Relaxed structures: amorphous SiO2/HfO2 with an oxide layer of 50% Ta and 50% Tm

Each slab has the added oxide between SiO2 below and HfO2 above. Learned potentials melted, quenched and relaxed it. DFT then relaxed only its middle, for up to 12 steps.

A slab (Hf24O112Si24Ta4Tm4), relaxed in r2SCAN:
168
Lattice="10.5 0 0 0 10.5 0 0 0 29" pbc="T T F"
O 4.412 6.795 5.083
O 7.144 5.593 5.184
O 6.762 8.245 5.223
O 9.366 8.758 5.231
O 7.743 0.365 5.417
O 1.712 7.989 5.413
O 1.966 5.513 5.619
Si 6.051 6.814 5.598
O 9.973 4.476 5.666
Si 2.872 6.86 5.804
Si 7.913 9.271 5.812
O 7.751 3.126 5.962
Si 8.308 4.665 5.988
O 5.55 1.588 6.093
Si 0.274 8.526 6.051
Si 7.18 1.645 6.292
Si 0.908 4.649 6.525
O 0.64 10.018 6.542
O 3.124 0.401 6.644
O 1.903 3.441 7.048
Si 4.538 0.977 7.211
O 5.881 6.712 7.21
O 10.245 7.582 7.251
O 8.402 5.485 7.385
O 3.268 7.054 7.381
Si 1.796 0.036 7.513
O 7.734 9.245 7.46
O 4.245 4.676 7.586
O 7.498 1.3 7.87
O 0.429 5.288 7.957
Si 4.544 6.226 7.968
Si 9.655 6.299 8.036
Si 3.195 3.532 8.06
O 5.365 10.351 8.061
O 4.045 2.17 8.169
O 1.057 1.199 8.408
Si 6.973 10.341 8.419
O 2.264 9.379 8.559
O 5.051 6.352 9.473
O 9.108 6.794 9.466
O 2.73 3.779 9.624
Si 0.297 1.472 9.807
Si 2.103 8.608 9.986
O 7.303 10.181 9.965
O 9.985 0.102 10.059
O 9.633 2.608 10.055
O 2.797 7.157 10.193
O 0.572 8.258 10.246
Si 4.239 6.694 10.818
Si 9.744 7.546 10.752
O 1.463 1.811 10.883
Si 8.646 10.253 10.875
O 7.136 3.264 11.023
Si 2.438 3.092 11.065
O 2.72 9.55 11.165
Si 8.578 2.699 11.323
O 8.842 8.739 11.416
O 4.88 8.048 11.48
O 3.814 2.524 11.798
O 4.24 5.437 11.773
O 10.008 6.36 11.806
O 8.415 1.047 11.902
O 1.605 4.146 12.023
Si 3.86 9.062 12.226
Tm 5.674 4.022 12.338
O 9.262 3.612 12.517
O 4.667 10.402 12.674
Ta 0.215 5.021 12.944
Si 4.284 1.463 13.044
O 5.763 2.035 13.406
O 3.234 8.185 13.426
O 6.867 5.223 13.62
O 7.158 8.61 13.627
Tm 7.188 0.214 14.041
O 1.24 6.411 13.996
O 3.071 1.428 14.071
O 9.084 6.08 14.443
Ta 7.228 7.046 14.539
Si 2.064 7.805 14.468
O 1.121 9.11 14.531
O 0.044 4.088 14.581
O 9.257 0.05 14.693
O 3.879 3.888 14.777
Tm 8.319 4.093 14.83
O 5.429 6.899 15.067
Hf 2.471 2.628 15.567
Hf 4.833 5.199 15.85
O 2.643 7.329 15.926
Ta 10.438 9.88 15.905
O 6.802 0.693 15.955
Hf 0.164 5.828 16.002
O 6.61 4.35 16.104
O 1.223 0.887 16.206
O 1.673 4.332 16.292
O 7.745 7.62 16.273
O 0.081 7.856 16.438
O 9.107 4.998 16.901
O 3.232 2.34 17.419
O 9.054 10.091 17.374
O 3.948 5.256 17.594
O 8.531 2.458 17.748
O 3.204 9.724 17.715
Hf 2.017 7.952 17.772
Hf 7.263 0.743 17.851
O 6.03 2.514 17.917
Si 7.282 7.702 17.852
Hf 7.317 4.123 18.045
O 1.014 6.014 17.996
O 6.473 6.246 18.014
O 6.526 9.147 18.023
O 0.843 9.632 17.96
O 0.91 2.496 18.239
Ta 2.014 0.753 18.252
Hf 2.097 4.218 18.318
O 8.626 7.639 18.847
O 3.405 7.453 19.1
Tm 4.723 9.396 19.337
Hf 9.772 9.531 19.312
Hf 4.711 2.469 19.407
Hf 9.756 2.472 19.4
Hf 4.819 5.996 19.411
Hf 9.978 6.013 19.421
O 8.738 4.36 19.519
O 8.67 0.707 19.627
O 3.321 0.945 19.594
O 5.938 0.744 19.738
O 3.481 4.113 19.733
O 0.711 0.64 19.814
O 6.04 4.244 19.788
O 0.558 7.797 19.812
O 0.715 4.356 19.878
O 5.867 7.647 19.989
O 4.786 2.486 21.525
O 10.04 2.484 21.501
O 4.785 5.985 21.523
O 10.039 5.983 21.5
O 4.785 9.484 21.524
O 10.038 9.484 21.501
O 2.068 2.478 21.71
O 7.313 2.487 21.708
O 2.067 5.979 21.707
O 7.312 5.984 21.709
O 2.068 9.48 21.71
O 7.31 9.485 21.711
Hf 0.954 0.729 21.988
Hf 6.198 0.736 22.006
Hf 0.953 4.229 21.986
Hf 6.198 4.235 22.006
Hf 0.953 7.73 21.986
Hf 6.198 7.734 22.006
Hf 3.533 2.478 23.108
Hf 8.79 2.484 23.088
Hf 3.532 5.979 23.105
Hf 8.79 5.983 23.088
Hf 3.533 9.479 23.108
Hf 8.789 9.483 23.088
O 2.385 0.728 23.529
O 4.828 0.733 23.48
O 7.642 0.737 23.523
O 10.081 0.734 23.456
O 2.385 4.229 23.523
O 4.829 4.232 23.482
O 7.644 4.236 23.524
O 10.084 4.231 23.456
O 2.385 7.728 23.524
O 4.829 7.73 23.481
O 7.643 7.733 23.523
O 10.082 7.734 23.455

A slab (Hf24O112Si24Ta4Tm4), relaxed in r2SCAN:
168
Lattice="10.5 0 0 0 10.5 0 0 0 29" pbc="T T F"
O 4.008 6.889 5.088
O 0.987 2.714 5.226
O 1.86 5.415 5.214
O 1.375 8.033 5.272
O 0.278 0.039 5.418
O 5.607 4.732 5.458
O 6.736 7.254 5.473
O 9.162 8.438 5.626
Si 2.464 6.873 5.684
O 5.872 1.86 5.809
Si 0.933 4.253 5.847
Si 5.41 6.345 5.782
Si 0.179 8.973 5.925
O 9.908 4.815 5.953
Si 1.073 1.298 6.077
O 6.916 9.828 6.071
O 2.594 0.757 6.299
Si 6.163 3.413 6.275
O 7.766 3.491 6.294
Si 7.649 8.38 6.263
Si 6.219 0.589 6.806
Si 8.824 4.387 7.093
O 2.664 7.051 7.304
O 1.383 4.031 7.377
O 5.21 6.527 7.38
O 4.829 0.07 7.502
O 0.377 8.959 7.523
O 0.527 1.597 7.607
Si 3.307 0.58 7.754
O 5.564 3.476 7.776
O 8.032 5.595 7.773
O 7.292 1.156 7.918
O 7.77 8.082 7.874
Si 3.836 6.4 8.231
O 9.531 3.603 8.334
O 3.392 2.081 8.376
Si 0.557 3.048 8.356
O 3.46 4.846 8.354
Si 4.21 3.451 8.64
O 2.446 10.055 8.716
Si 8.043 6.805 8.81
Si 1.023 9.329 8.965
Si 6.508 1.891 9.369
O 9.491 6.84 9.483
O 4.218 7.097 9.639
O 7.66 2.92 9.786
O 1.3 7.968 9.791
O 5.117 2.76 9.881
O 1.017 3.014 9.912
O 6.863 6.624 9.878
O 0.056 10.249 9.909
O 6.458 0.637 10.394
Si 0.269 6.916 10.461
O 1.065 5.495 10.58
Si 5.543 7.204 10.602
Si 0.55 4.053 11.097
O 5.852 8.73 11.053
Si 8.395 2.922 11.191
O 9.424 4.159 11.233
Si 9.764 0.036 11.288
O 8.416 9.617 11.326
O 9.277 1.581 11.42
Si 6.823 9.961 11.423
O 5.267 6.288 11.889
O 10.303 7.322 11.923
O 7.232 3.053 12.32
O 1.024 3.628 12.59
O 0.242 10.325 12.59
O 6.59 10.45 12.958
Si 5.465 6.576 13.484
O 6.809 7.422 13.755
Tm 0.072 7.137 13.886
Ta 6.801 3.509 14.09
O 5.803 5.036 14.098
O 4.084 7.114 14.072
O 5.617 2.021 14.277
O 8.669 3.895 14.281
O 1.601 8.526 14.319
Si 6.108 0.494 14.398
Hf 0.247 3.457 14.412
Ta 0.423 10.036 14.484
O 9.966 1.353 14.807
O 9.523 8.863 14.829
O 0.088 5.37 14.985
O 5.141 9.934 15.084
O 7.44 0.482 15.433
O 1.875 3.27 15.518
Tm 7.244 8.49 15.472
Tm 3.697 8.46 15.582
O 1.508 10.454 16
O 7.216 3.177 16.121
O 5.469 7.572 16.342
Ta 8.786 1.706 16.384
Tm 8.833 5.027 16.377
O 9.903 3.158 16.563
O 7.834 6.797 16.635
O 4.33 3.45 16.828
Ta 2.583 3.511 17.216
O 9.88 0.778 17.664
O 2.519 5.406 17.742
O 2.56 8.509 17.738
O 10.273 5.613 17.935
O 7.694 9.08 17.881
O 2.249 1.718 17.956
Hf 6.097 3.398 17.99
Hf 1.306 10.3 18.003
Hf 6.367 7.128 18.067
O 0.03 8.621 18.09
O 5.143 1.504 18.155
O 7.697 1.8 18.21
O 5.366 5.335 18.159
O 5.234 8.916 18.344
O 7.838 4.464 18.401
Hf 1.238 6.949 18.408
Hf 6.46 0.016 18.674
O 2.851 3.55 19.413
O 7.97 7.006 19.527
Hf 9.051 8.708 19.491
Hf 9.272 1.533 19.615
Hf 3.72 1.674 19.592
Hf 3.925 5.287 19.586
Hf 9.185 5.283 19.584
Hf 3.791 8.671 19.647
O 2.668 10.38 19.59
O 2.651 6.924 19.854
O 0.047 0.017 19.99
O 5.314 3.422 19.991
O 10.05 3.39 20.008
O 7.954 10.46 20.03
O 5.182 7.01 20.066
O 10.486 6.983 20.088
O 5.13 0.019 20.199
O 4.012 1.708 21.728
O 9.262 1.712 21.717
O 4.011 5.207 21.728
O 9.265 5.213 21.714
O 4.008 8.715 21.729
O 9.262 8.722 21.714
O 1.294 1.713 21.92
O 6.54 1.71 21.922
O 1.294 5.21 21.916
O 6.54 5.213 21.914
O 1.291 8.714 21.921
O 6.537 8.713 21.915
Hf 0.179 3.46 22.199
Hf 5.426 3.461 22.208
Hf 0.181 6.962 22.197
Hf 5.425 6.962 22.209
Hf 0.177 10.464 22.202
Hf 5.423 10.461 22.211
Hf 2.763 1.709 23.314
Hf 8.017 1.71 23.305
Hf 2.762 5.207 23.312
Hf 8.016 5.213 23.299
Hf 2.761 8.711 23.315
Hf 8.015 8.713 23.3
O 1.615 3.462 23.735
O 4.06 3.457 23.684
O 6.87 3.465 23.73
O 9.31 3.463 23.67
O 1.618 6.959 23.73
O 4.06 6.96 23.684
O 6.871 6.963 23.728
O 9.313 6.965 23.667
O 1.616 10.462 23.735
O 4.059 10.46 23.69
O 6.869 10.459 23.733
O 9.311 10.464 23.677

A slab (Hf24O112Si24Ta4Tm4), relaxed in r2SCAN:
168
Lattice="10.5 0 0 0 10.5 0 0 0 29" pbc="T T F"
O 7.545 0.778 5.034
O 10.329 0.141 5.15
O 1.851 8.677 5.262
O 4.796 1.503 5.378
O 2.276 0.732 5.528
O 6.737 3.185 5.546
O 2.401 5.958 5.48
Si 8.825 0.057 5.763
Si 6.364 1.635 5.791
O 4.416 7.71 5.763
O 8.548 8.969 5.758
Si 2.773 7.508 5.915
Si 1.202 10.078 5.855
O 2.776 3.269 6.038
O 6.147 5.694 5.958
Si 3.366 1.736 6.145
Si 2.027 4.667 6.448
O 0.393 4.509 6.494
Si 6.69 4.343 6.659
O 9.346 6.672 6.699
Si 5.548 6.995 6.72
Si 8.456 7.984 7.023
O 8.212 4.478 7.201
O 6.854 7.806 7.231
O 8.913 0.657 7.295
Si 9.656 5.201 7.31
O 6.475 1.238 7.373
O 0.888 9.844 7.446
O 2.497 7.604 7.515
O 3.584 1.217 7.66
O 5.593 3.934 7.801
O 2.55 5.073 7.936
O 4.798 6.534 8.08
O 9.142 8.653 8.328
O 4.752 9.287 8.336
Si 7.773 1.135 8.357
Si 3.217 6.475 8.426
Si 3.954 0.03 8.64
Si 0.05 9.358 8.748
O 10.115 5.268 8.857
O 7.673 2.628 9.015
Si 6.182 3.304 9.217
O 0.732 8.027 9.312
O 7.799 0.199 9.714
O 5.287 2.125 9.923
O 0.209 10.489 9.894
O 3.313 0.447 10.048
O 2.887 6.849 10
O 6.301 4.531 10.225
Si 10.043 5.17 10.467
Si 1.475 7.438 10.584
Si 4.013 1.694 10.868
O 8.581 5.682 10.92
O 10.337 3.715 11.028
O 3.077 2.927 11.138
O 0.641 6.182 11.167
Si 7.988 0.135 11.332
Si 7.127 5.235 11.409
Si 0.368 10.035 11.464
O 1.351 8.731 11.634
O 9.276 9.745 11.845
O 8.318 1.629 11.97
O 6.353 6.405 12.114
O 6.659 10.102 12.096
Tm 1.315 2.916 12.153
O 4.39 0.943 12.258
O 0.763 0.822 12.382
O 7.27 4.07 12.638
Si 5.619 0.361 13.104
Si 7.598 2.562 13.101
O 6.368 1.689 13.669
Tm 5.927 5.874 14.062
O 1.161 3.376 14.234
Tm 10.094 0.84 14.304
O 8.665 2.673 14.34
O 4.791 4.08 14.318
O 5.09 9.941 14.341
O 4.348 7.151 14.594
O 0.821 9.683 14.717
O 8.443 10.129 14.925
O 1.356 6.698 14.957
O 6.816 7.686 15.139
Hf 1.24 4.785 15.541
Ta 4.815 8.539 15.635
Ta 1.153 8.334 15.876
Hf 4.917 3.76 16.148
O 9.75 7.881 16.105
Ta 8.059 8.76 16.061
O 9.8 4.809 16.188
O 6.36 5.191 16.194
O 3.032 8.831 16.215
Hf 8.507 3.123 16.327
O 3.091 4.92 16.345
O 10.075 1.636 16.374
O 6.569 2.505 16.386
O 6.271 9.368 16.89
O 4.747 7.288 17.616
O 0.758 9.64 17.646
O 1.252 7.059 17.745
O 4.19 2.217 17.835
O 8.123 7.162 17.825
O 8.591 9.864 17.779
Tm 6.298 0.859 17.859
O 1.152 4.526 17.884
O 8.355 1.838 18.037
O 8.166 4.507 17.995
Ta 10.131 0.753 18.147
O 4.779 4.773 18.133
Hf 9.908 5.92 18.106
Hf 3.027 5.974 18.137
Hf 6.476 5.973 18.137
O 1.597 1.499 18.217
O 4.308 10.398 18.253
Si 3.128 0.999 18.764
Hf 4.766 8.699 19.346
Hf 1.181 8.62 19.381
Hf 8.163 8.646 19.42
Hf 1.313 3.311 19.481
Hf 4.761 3.374 19.542
O 9.949 7.512 19.533
O 3.014 7.612 19.524
O 10.101 2.217 19.558
O 6.395 2.257 19.589
Hf 8.186 3.259 19.561
O 6.399 7.504 19.601
O 6.527 10.012 19.811
O 2.901 4.805 19.854
O 6.532 4.795 19.922
O 9.964 4.784 19.854
O 9.992 10.107 19.869
O 2.64 10.204 19.862
O 3.096 2.186 19.991
O 1.195 8.929 21.549
O 4.704 8.927 21.549
O 8.214 8.929 21.549
O 1.202 3.678 21.556
O 4.703 3.677 21.554
O 8.206 3.679 21.552
O 1.202 0.956 21.743
O 4.704 0.953 21.745
O 8.205 0.956 21.74
O 1.201 6.203 21.745
O 4.702 6.202 21.746
O 8.203 6.205 21.741
Hf 2.95 5.088 22.039
Hf 6.453 5.089 22.036
Hf 9.951 5.087 22.037
Hf 2.95 10.342 22.032
Hf 6.456 10.34 22.031
Hf 9.953 10.337 22.034
Hf 1.202 2.422 23.139
Hf 4.704 2.424 23.136
Hf 8.205 2.423 23.134
Hf 1.2 7.676 23.133
Hf 4.703 7.675 23.133
Hf 8.205 7.675 23.132
O 2.953 3.717 23.512
O 6.455 3.717 23.507
O 9.949 3.715 23.51
O 2.949 8.968 23.5
O 6.455 8.967 23.501
O 9.954 8.966 23.512
O 2.953 1.276 23.56
O 6.454 1.275 23.559
O 9.953 1.272 23.561
O 2.951 6.528 23.561
O 6.453 6.527 23.559
O 9.95 6.523 23.561

A slab (Hf24O112Si24Ta4Tm4), relaxed in r2SCAN:
168
Lattice="10.5 0 0 0 10.5 0 0 0 30" pbc="T T F"
O 3.939 5.173 5.518
O 6.318 6.711 5.495
O 1.421 1.264 5.749
O 8.316 8.392 5.673
O 9.181 1.003 5.815
O 1.202 4.577 5.813
O 3.978 0.631 5.949
O 0.269 9.429 5.949
O 8.992 4.563 6.011
O 10.44 6.802 6.021
O 5.67 9.144 5.981
O 6.534 1.057 6.174
Si 5.37 5.598 6.186
Si 0.126 0.5 6.332
O 6.305 4.277 6.343
Si 6.825 8.054 6.256
Si 2.709 4.539 6.405
Si 9.786 8.22 6.38
Si 10.389 5.257 6.494
Si 5.329 0.082 6.624
Si 2.78 1.459 6.618
O 3.137 3.019 6.703
Si 7.97 1.132 6.896
Si 7.769 4.099 7.001
O 8.038 2.604 7.531
O 4.993 6.322 7.587
O 2.613 5.385 7.79
O 0.086 0.824 7.945
O 7.034 8.044 7.885
O 9.595 8.329 7.995
O 8.042 10.459 8.008
O 2.591 0.856 8.119
O 10.423 5.112 8.128
O 5.168 0.045 8.247
O 7.86 4.992 8.351
Si 3.793 6.082 8.63
Si 8.206 8.943 8.574
O 3.245 7.632 8.934
Si 1.27 0.757 9.046
Si 9.235 4.966 9.22
Si 4.308 0.704 9.395
O 1.417 9.624 9.392
O 4.806 2.15 9.799
O 4.33 5.39 9.951
Si 2.677 8.766 9.959
O 9.303 3.643 10.127
O 8.037 8.678 10.144
O 9.118 6.264 10.184
O 3.734 10.036 10.276
O 1.262 1.59 10.37
Si 8.06 7.234 10.938
O 7.173 2.24 11.011
O 6.563 6.553 10.985
Si 5.592 2.541 11.295
Si 5.232 5.655 11.291
O 2.524 8.014 11.346
Si 8.638 2.881 11.426
O 5.606 4.137 11.724
O 9.644 1.707 11.837
Si 0.711 1.257 11.984
O 4.762 1.658 12.275
O 4.279 6.331 12.396
O 8.644 7.589 12.398
O 0.704 10.201 12.37
O 8.423 3.882 12.665
Si 3.307 7.615 12.723
O 1.663 2.105 12.923
O 4.35 8.827 13.091
O 2.168 7.474 13.809
Si 7.948 7.555 13.878
O 6.815 8.705 13.919
Tm 3.413 1.518 13.954
O 7.22 6.138 14.006
Tm 0.791 9.045 14.112
Hf 7.307 4.159 14.272
Si 5.34 9.194 14.305
O 5.437 0.307 14.536
O 5.904 2.821 14.559
O 2.504 10.147 14.819
O 9.139 8.027 14.925
O 8.311 2.439 15.245
Ta 6.738 1.389 15.58
O 3.419 2.682 15.668
O 4.806 8.66 15.759
O 10.249 0.117 15.975
O 7.665 4.764 16.174
O 2.178 5.42 16.312
O 7.395 10.029 16.314
O 1.064 8.133 16.4
Hf 2.932 9.297 16.561
Hf 9.25 9.12 16.718
Tm 9.432 3.67 16.822
O 0.955 2.84 17.045
O 6.275 6.862 17.017
O 6.024 1.776 17.192
Hf 3.038 3.694 17.197
O 2.183 0.338 17.465
Hf 6.153 8.73 17.525
Ta 0.485 1.077 17.647
Ta 1.415 6.515 17.555
O 4.905 4.45 17.662
O 10.165 5.75 17.689
Ta 6.6 5.174 17.812
O 9.085 1.72 17.932
O 4.52 9.952 18.023
O 2.895 7.888 18.17
O 10.402 9.649 18.349
O 8.044 8.619 18.391
O 8.236 3.999 18.485
O 3.449 2.317 18.836
O 2.319 5.151 18.758
Hf 5.299 1.406 19.093
O 7.074 6.004 19.407
O 0.685 1.622 19.493
O 5.751 8.469 19.594
O 7.011 0.38 19.692
Hf 8.302 2.242 19.75
O 6.409 2.838 19.779
Tm 9.111 5.605 19.762
O 0.815 6.973 19.764
Hf 3.714 8.911 19.765
Hf 0.217 8.994 20.195
O 1.977 9.864 20.276
Hf 2.372 1.772 20.449
Hf 7.521 9.047 20.372
O 4.172 0.438 20.633
Hf 2.17 5.655 20.638
O 9.078 7.605 20.746
O 9.275 10.396 20.749
O 9.337 3.682 20.767
O 3.549 7.125 20.774
O 2.601 3.704 20.968
O 0.388 1.956 22.387
O 5.639 1.957 22.39
O 0.389 5.466 22.385
O 5.639 5.462 22.389
O 0.39 8.964 22.387
O 5.639 8.963 22.389
O 3.111 1.967 22.583
O 8.361 1.968 22.583
O 3.112 5.466 22.584
O 8.36 5.466 22.581
O 3.111 8.965 22.582
O 8.363 8.965 22.582
Hf 4.227 0.216 22.872
Hf 9.477 0.216 22.87
Hf 4.226 3.717 22.876
Hf 9.474 3.718 22.872
Hf 4.226 7.217 22.873
Hf 9.477 7.216 22.87
Hf 1.641 1.963 23.972
Hf 6.891 1.964 23.974
Hf 1.64 5.465 23.971
Hf 6.891 5.465 23.974
Hf 1.641 8.964 23.971
Hf 6.893 8.964 23.973
O 0.347 0.216 24.343
O 5.599 0.216 24.345
O 0.348 3.717 24.341
O 5.598 3.715 24.347
O 0.347 7.217 24.343
O 5.598 7.219 24.345
O 2.788 0.215 24.396
O 8.039 0.215 24.396
O 2.789 3.715 24.399
O 8.039 3.717 24.399
O 2.789 7.215 24.397
O 8.04 7.214 24.398

A slab (Hf24O112Si24Ta4Tm4), relaxed in r2SCAN:
168
Lattice="10.5 0 0 0 10.5 0 0 0 30" pbc="T T F"
O 1.486 5.811 5.409
O 1.448 0.438 5.702
O 2.027 2.975 5.665
O 0.643 8.482 5.765
O 9.312 0.175 6.083
O 3.98 1.221 6.08
Si 1.259 4.335 6.122
O 6.756 0.891 6.246
O 10.128 4.132 6.162
Si 1.515 7.2 6.318
O 5.111 9.277 6.326
Si 0.287 9.986 6.325
Si 2.407 1.551 6.399
O 3.102 7.544 6.532
Si 5.26 0.381 6.651
Si 8.188 0.898 7.058
Si 4.492 8.036 7.21
O 7.865 5.227 7.338
O 8.543 2.497 7.384
Si 9.067 4.085 7.417
O 5.612 6.841 7.405
O 1.867 4.511 7.625
O 0.76 6.857 7.724
O 0.387 9.993 7.948
O 2.063 1.444 8.029
Si 6.961 6.324 8.204
O 5.217 0.581 8.251
O 8.077 10.421 8.403
Si 0.943 5.465 8.545
O 7.754 7.709 8.637
O 10.018 4.666 8.668
O 4.125 8.691 8.666
Si 0.948 0.635 8.949
O 10.337 1.802 9.352
Si 7.754 9.195 9.37
Si 4.861 9.972 9.36
O 6.834 5.441 9.627
O 1.798 5.523 9.893
O 6.245 9.385 9.972
O 1.299 10.457 10.392
O 8.837 9.178 10.508
O 4.131 0.221 10.601
O 8.437 3.371 10.718
Si 9.873 2.523 10.756
Si 7.308 4.589 10.965
O 0.507 3.575 11.219
Si 1.061 5.101 11.27
O 10.425 6.187 11.415
O 5.987 3.825 11.58
Tm 8.899 7.487 11.666
O 9.979 1.264 11.831
Si 0.671 0.127 11.908
Si 4.822 0.59 12.005
O 6.339 1.238 11.977
O 7.718 5.67 12.111
O 2.168 5.083 12.459
O 0.195 9.168 12.575
Si 5.82 2.649 12.651
O 4.255 1.996 12.779
O 1.831 0.593 12.931
O 4.742 9.845 12.994
O 6.887 8.283 13.478
O 9.427 7.288 13.716
O 1.574 7.175 13.937
Si 0.288 8.13 13.867
O 6.446 3.044 14.088
Si 5.784 9.238 14.094
Ta 1.848 5.273 14.304
Tm 7.527 6.402 14.268
O 2.092 3.342 14.434
Hf 2.526 1.53 14.516
O 5.52 5.853 14.544
O 0.158 5.002 15.023
O 6.337 10.469 15.043
O 4.707 8.507 15.1
O 0.133 8.818 15.33
O 4.235 1.565 15.612
Si 6.64 3.47 15.639
O 3.147 5.418 15.714
O 7.852 4.572 15.761
Si 4.756 5.522 15.88
O 1.249 0.956 15.958
O 8.076 7.454 16.313
O 5.332 4.092 16.392
Ta 5.527 0.708 16.614
O 6.897 2.197 16.626
O 9.771 2.559 16.63
O 2.439 7.696 16.59
Hf 9.725 4.526 16.729
Ta 4.068 8.371 16.848
Si 10.45 1.127 16.904
Ta 9.657 8.349 16.873
O 9.463 10.342 16.997
O 5.105 6.621 17.101
O 10.333 6.534 17.203
O 3.715 10.207 17.228
O 6.094 9.473 17.488
Tm 7.124 6.548 18.243
Tm 1.733 6.468 18.294
O 0.574 4.399 18.356
O 0.617 8.594 18.437
O 0.571 1.253 18.488
O 8.497 4.636 18.537
O 5.755 1.314 18.618
O 8.571 8.363 18.711
O 3.091 4.658 18.857
O 3.274 8.256 18.881
O 3.017 1.363 18.987
Hf 2.053 10.022 19.009
O 8.254 1.21 19.074
Hf 7.104 3.012 19.145
O 6.042 4.862 19.13
Hf 1.892 3.038 19.185
Hf 7.135 9.906 19.189
O 6.207 7.846 19.601
Hf 9.769 4.837 20.238
O 0.558 6.485 20.156
Hf 9.807 1.199 20.344
Hf 4.542 1.274 20.345
Hf 4.47 4.674 20.32
Hf 9.903 8.21 20.288
Hf 4.54 8.312 20.448
O 0.453 2.981 20.547
O 0.569 10.061 20.466
O 5.728 2.899 20.604
O 5.725 10.118 20.584
O 8.431 3.134 20.742
O 3.205 3.031 20.841
O 3.691 6.486 20.849
O 8.596 6.48 20.762
O 8.543 9.904 20.832
O 3.212 10.005 20.766
O 4.446 1.249 22.477
O 9.692 1.259 22.465
O 4.449 4.752 22.474
O 9.694 4.756 22.468
O 4.45 8.244 22.48
O 9.697 8.253 22.469
O 1.919 1.244 22.661
O 7.165 1.259 22.669
O 1.919 4.744 22.663
O 7.167 4.761 22.674
O 1.923 8.243 22.668
O 7.167 8.256 22.672
Hf 3.035 2.996 22.954
Hf 8.281 3.008 22.953
Hf 3.037 6.492 22.958
Hf 8.283 6.508 22.958
Hf 3.035 9.995 22.959
Hf 8.28 10.008 22.952
Hf 0.445 1.247 24.049
Hf 5.697 1.254 24.062
Hf 0.446 4.744 24.052
Hf 5.696 4.754 24.064
Hf 0.448 8.245 24.053
Hf 5.698 8.252 24.067
O 4.402 3.004 24.431
O 9.653 3.004 24.425
O 4.399 6.496 24.44
O 9.651 6.502 24.431
O 4.399 10.001 24.438
O 9.65 10.008 24.423
O 1.595 2.993 24.476
O 6.845 3.005 24.484
O 1.592 6.492 24.477
O 6.845 6.508 24.49
O 1.59 9.994 24.476
O 6.842 10.005 24.482
